Relaxed structures from a DFT study of Zn substituting for Ni at the Σ5 (310)[001] symmetric tilt grain boundary in CsCl-type NiAl

They can include metastable forms and reference structures, such as a clean host or a free molecule. Learned potentials proposed many of the starting structures, and made any amorphous part.

A slab (Al84Ni83Zn), relaxed in r2SCAN with the first 24 atoms held:
168
Lattice="8.5913 0 0 0 9.056 0 0 0 38.56" pbc="T T F"
Al 1.433 8.987 15.665
Al 4.297 8.987 15.665
Al 7.16 8.987 15.665
Al 1.433 2.622 16.239
Al 4.297 2.622 16.239
Al 7.16 2.622 16.239
Ni 0.001 7.125 16.329
Ni 2.865 7.125 16.329
Ni 5.728 7.125 16.329
Ni 0.001 0.925 17.533
Ni 2.865 0.925 17.533
Ni 5.728 0.925 17.533
Al 1.433 5.325 17.505
Al 4.297 5.325 17.505
Al 7.16 5.325 17.505
Ni 0.001 7.131 18.692
Ni 2.865 7.131 18.692
Ni 5.728 7.131 18.692
Al 1.433 2.632 18.786
Al 4.297 2.632 18.786
Al 7.16 2.632 18.786
Al 1.433 8.985 19.389
Al 4.297 8.985 19.389
Al 7.16 8.985 19.389
Al 1.434 8.825 6.5
Al 4.298 8.825 6.5
Al 7.162 8.825 6.5
Ni 0.002 4.575 6.643
Ni 2.865 4.575 6.643
Ni 5.729 4.574 6.643
Al 1.434 2.725 7.248
Al 4.297 2.725 7.248
Al 7.161 2.725 7.248
Ni 0.002 7.135 7.399
Ni 2.866 7.136 7.399
Ni 5.73 7.136 7.399
Ni 0.002 0.877 8.125
Ni 2.866 0.877 8.125
Ni 5.73 0.877 8.125
Al 1.434 5.374 8.339
Al 4.298 5.374 8.338
Al 7.161 5.374 8.339
Ni 0.002 3.506 9.208
Ni 2.866 3.506 9.209
Ni 5.729 3.506 9.208
Al 1.434 8.079 9.167
Al 4.298 8.079 9.167
Al 7.162 8.079 9.167
Al 1.434 1.692 10.019
Al 4.298 1.692 10.019
Al 7.162 1.692 10.019
Ni 0.002 6.283 10.15
Ni 2.866 6.283 10.15
Ni 5.729 6.283 10.15
Al 1.434 4.437 10.986
Al 4.298 4.437 10.986
Al 7.161 4.436 10.986
Ni 0.002 8.957 10.995
Ni 2.866 8.957 10.995
Ni 5.73 8.957 10.995
Ni 0.002 2.599 11.844
Ni 2.866 2.599 11.845
Ni 5.73 2.599 11.844
Al 1.433 7.179 11.937
Al 4.297 7.179 11.936
Al 7.161 7.179 11.937
Al 1.433 0.805 12.777
Al 4.297 0.805 12.777
Al 7.161 0.805 12.777
Ni 0.002 5.354 12.795
Ni 2.865 5.354 12.795
Ni 5.729 5.354 12.795
Al 1.434 3.539 13.663
Al 4.297 3.539 13.663
Al 7.161 3.539 13.663
Ni 0.002 8.096 13.777
Ni 2.866 8.096 13.777
Ni 5.729 8.096 13.777
Ni 0.001 1.692 14.533
Ni 2.865 1.693 14.532
Ni 5.729 1.693 14.533
Al 1.433 6.258 14.605
Al 4.297 6.258 14.604
Al 7.161 6.258 14.605
Ni 0.001 4.485 15.504
Ni 2.865 4.486 15.504
Ni 5.729 4.486 15.504
Ni 0.001 4.506 19.498
Ni 2.865 4.507 19.499
Ni 5.729 4.507 19.498
Al 1.433 6.27 20.427
Al 4.297 6.27 20.427
Al 7.161 6.271 20.427
Ni 0.001 1.698 20.488
Ni 2.865 1.698 20.486
Ni 5.728 1.698 20.488
Al 1.433 3.563 21.345
Al 4.297 3.563 21.345
Al 7.161 3.563 21.346
Ni 0.003 8.091 21.277
Ni 2.865 8.089 21.27
Ni 5.728 8.091 21.277
Ni 0.003 5.371 22.234
Ni 2.866 5.37 22.235
Ni 5.729 5.371 22.234
Al 1.436 0.813 22.255
Al 4.295 0.813 22.255
Al 7.161 0.815 22.253
Ni 0.004 2.644 23.148
Ni 2.866 2.646 23.148
Ni 5.729 2.644 23.148
Al 1.437 7.181 23.131
Al 4.295 7.181 23.131
Al 7.162 7.179 23.131
Al 1.434 4.464 24.049
Al 4.299 4.464 24.049
Al 7.162 4.464 24.047
Ni 0.004 8.974 24.056
Ni 2.866 8.976 24.068
Ni 5.729 8.974 24.056
Al 1.437 1.744 24.945
Al 4.297 1.744 24.945
Al 7.162 1.743 24.943
Ni 0.003 6.265 24.962
Ni 2.867 6.263 24.963
Ni 5.73 6.265 24.962
Ni 5.733 3.555 25.85
Ni 0 3.555 25.85
Ni 2.867 3.563 25.853
Al 1.435 8.071 25.863
Al 4.299 8.07 25.863
Al 7.163 8.073 25.859
Ni 0.002 0.858 26.74
Ni 5.732 0.858 26.74
Ni 2.867 0.863 26.759
Al 1.432 5.349 26.8
Al 4.303 5.349 26.801
Al 7.163 5.346 26.793
Al 1.429 2.681 27.658
Al 4.306 2.681 27.658
Al 7.163 2.672 27.674
Ni 2.868 7.142 27.665
Ni 5.739 7.144 27.661
Ni 8.587 7.144 27.661
Al 1.427 8.974 28.518
Al 4.309 8.974 28.517
Al 7.163 8.995 28.519
Ni 2.868 4.467 28.676
Ni 5.75 4.466 28.68
Ni 8.577 4.466 28.679
Ni 0.015 1.727 29.404
Ni 2.867 1.715 29.363
Ni 5.721 1.727 29.404
Al 1.43 6.295 29.57
Al 4.305 6.295 29.57
Al 7.163 6.28 29.579
Ni 2.868 8.136 30.227
Ni 5.758 8.132 30.233
Ni 8.568 8.131 30.232
Al 1.435 3.508 30.41
Al 4.301 3.507 30.411
Al 7.163 3.48 30.493
Al 1.43 0.686 31.274
Al 4.306 0.687 31.273
Al 7.164 0.765 31.313
Ni 0.122 2.469 32.054
Ni 5.615 2.469 32.054
Zn 2.867 2.562 32.392

A slab (Al84Ni83Zn, net moment 1.6 μB), relaxed in r2SCAN with the first 24 atoms held:
168
Lattice="8.5913 0 0 0 9.056 0 0 0 38.56" pbc="T T F"
Al 1.433 8.987 15.665
Al 4.297 8.987 15.665
Al 7.16 8.987 15.665
Al 1.433 2.622 16.239
Al 4.297 2.622 16.239
Al 7.16 2.622 16.239
Ni 0.001 7.125 16.329
Ni 2.865 7.125 16.329
Ni 5.728 7.125 16.329
Ni 0.001 0.925 17.533
Ni 2.865 0.925 17.533
Ni 5.728 0.925 17.533
Al 1.433 5.325 17.505
Al 4.297 5.325 17.505
Al 7.16 5.325 17.505
Ni 0.001 7.131 18.692
Ni 2.865 7.131 18.692
Ni 5.728 7.131 18.692
Al 1.433 2.632 18.786
Al 4.297 2.632 18.786
Al 7.16 2.632 18.786
Al 1.433 8.985 19.389
Al 4.297 8.985 19.389
Al 7.16 8.985 19.389
Zn 1.122 6.4 5.908
Al 4.352 8.847 6.513
Al 1.407 8.864 6.521
Ni 0.02 4.431 6.641
Ni 2.742 4.576 6.639
Al 7.333 8.553 6.583
Ni 5.775 4.55 6.653
Al 4.3 2.709 7.244
Al 1.458 2.658 7.274
Al 7.121 2.67 7.276
Ni 2.921 7.173 7.405
Ni 5.679 7.138 7.458
Ni 2.878 0.83 8.131
Ni 5.781 0.818 8.125
Ni 8.567 0.879 8.166
Al 4.277 5.353 8.302
Al 7.217 5.442 8.281
Al 1.407 5.377 8.374
Ni 2.87 3.497 9.19
Ni 5.731 3.524 9.2
Ni 8.583 3.511 9.195
Al 1.409 8.063 9.152
Al 4.3 8.082 9.207
Al 7.174 8.057 9.205
Al 1.438 1.692 10.022
Al 4.311 1.69 10.004
Al 7.151 1.696 10.031
Ni 2.857 6.287 10.145
Ni 5.731 6.267 10.127
Ni 0.003 6.251 10.185
Al 1.443 4.423 10.995
Al 4.294 4.438 10.975
Al 7.154 4.432 10.982
Ni 0.008 8.954 10.986
Ni 2.859 8.959 10.997
Ni 5.732 8.962 11.012
Ni 0 2.603 11.833
Ni 2.875 2.596 11.834
Ni 5.723 2.601 11.848
Al 1.437 7.18 11.943
Al 4.3 7.176 11.933
Al 7.154 7.177 11.943
Al 1.432 0.808 12.777
Al 4.295 0.804 12.779
Al 7.166 0.806 12.779
Ni 5.725 5.348 12.789
Ni 0.002 5.355 12.792
Ni 2.868 5.356 12.794
Al 1.436 3.536 13.66
Al 4.295 3.539 13.663
Al 7.161 3.538 13.662
Ni 0.003 8.098 13.779
Ni 2.865 8.095 13.779
Ni 5.729 8.098 13.78
Ni 0.002 1.693 14.535
Ni 2.866 1.69 14.536
Ni 5.728 1.692 14.536
Al 1.434 6.257 14.606
Al 4.298 6.258 14.603
Al 7.159 6.258 14.603
Ni 0.001 4.485 15.493
Ni 2.867 4.486 15.505
Ni 5.728 4.484 15.504
Ni 0.002 4.506 19.499
Ni 2.865 4.506 19.499
Ni 5.729 4.507 19.497
Al 1.433 6.271 20.427
Al 4.297 6.27 20.428
Al 7.161 6.27 20.427
Ni 0.001 1.698 20.486
Ni 2.865 1.699 20.487
Ni 5.729 1.699 20.488
Al 1.433 3.562 21.346
Al 4.298 3.563 21.345
Al 7.161 3.563 21.345
Ni 0.002 8.091 21.275
Ni 2.865 8.091 21.275
Ni 5.729 8.09 21.274
Ni 0.002 5.371 22.234
Ni 2.866 5.371 22.235
Ni 5.73 5.371 22.235
Al 1.433 0.814 22.254
Al 4.297 0.814 22.254
Al 7.161 0.814 22.254
Ni 0.002 2.644 23.15
Ni 2.866 2.644 23.149
Ni 5.73 2.645 23.149
Al 1.434 7.18 23.131
Al 4.298 7.18 23.13
Al 7.162 7.18 23.131
Al 1.434 4.463 24.048
Al 4.298 4.463 24.048
Al 7.162 4.463 24.048
Ni 0.003 8.975 24.059
Ni 2.866 8.975 24.059
Ni 5.73 8.975 24.058
Al 1.435 1.743 24.945
Al 4.299 1.743 24.945
Al 7.162 1.743 24.945
Ni 0.003 6.265 24.961
Ni 2.867 6.265 24.961
Ni 5.73 6.265 24.962
Ni 0.003 3.556 25.851
Ni 2.867 3.556 25.851
Ni 5.731 3.556 25.85
Al 1.435 8.072 25.861
Al 4.299 8.072 25.861
Al 7.163 8.072 25.861
Ni 0.003 0.859 26.746
Ni 2.867 0.859 26.746
Ni 5.731 0.859 26.746
Al 1.435 5.347 26.795
Al 4.299 5.347 26.796
Al 7.163 5.347 26.795
Al 1.436 2.677 27.666
Al 4.3 2.677 27.666
Al 7.163 2.677 27.666
Ni 0.004 7.143 27.661
Ni 2.868 7.143 27.66
Ni 5.731 7.143 27.66
Al 1.436 8.982 28.519
Al 4.3 8.982 28.519
Al 7.163 8.982 28.519
Ni 0.004 4.466 28.675
Ni 2.868 4.466 28.675
Ni 5.732 4.466 28.675
Ni 0.004 1.724 29.398
Ni 2.868 1.724 29.398
Ni 5.731 1.724 29.398
Al 1.436 6.288 29.569
Al 4.3 6.288 29.568
Al 7.163 6.288 29.569
Ni 0.004 8.128 30.229
Ni 2.868 8.128 30.229
Ni 5.731 8.128 30.229
Al 1.436 3.506 30.442
Al 4.3 3.506 30.441
Al 7.163 3.506 30.441
Al 1.436 0.706 31.291
Al 4.3 0.706 31.291
Al 7.164 0.706 31.291
Ni 0.004 2.457 32.028
Ni 2.868 2.457 32.028
Ni 5.732 2.457 32.028
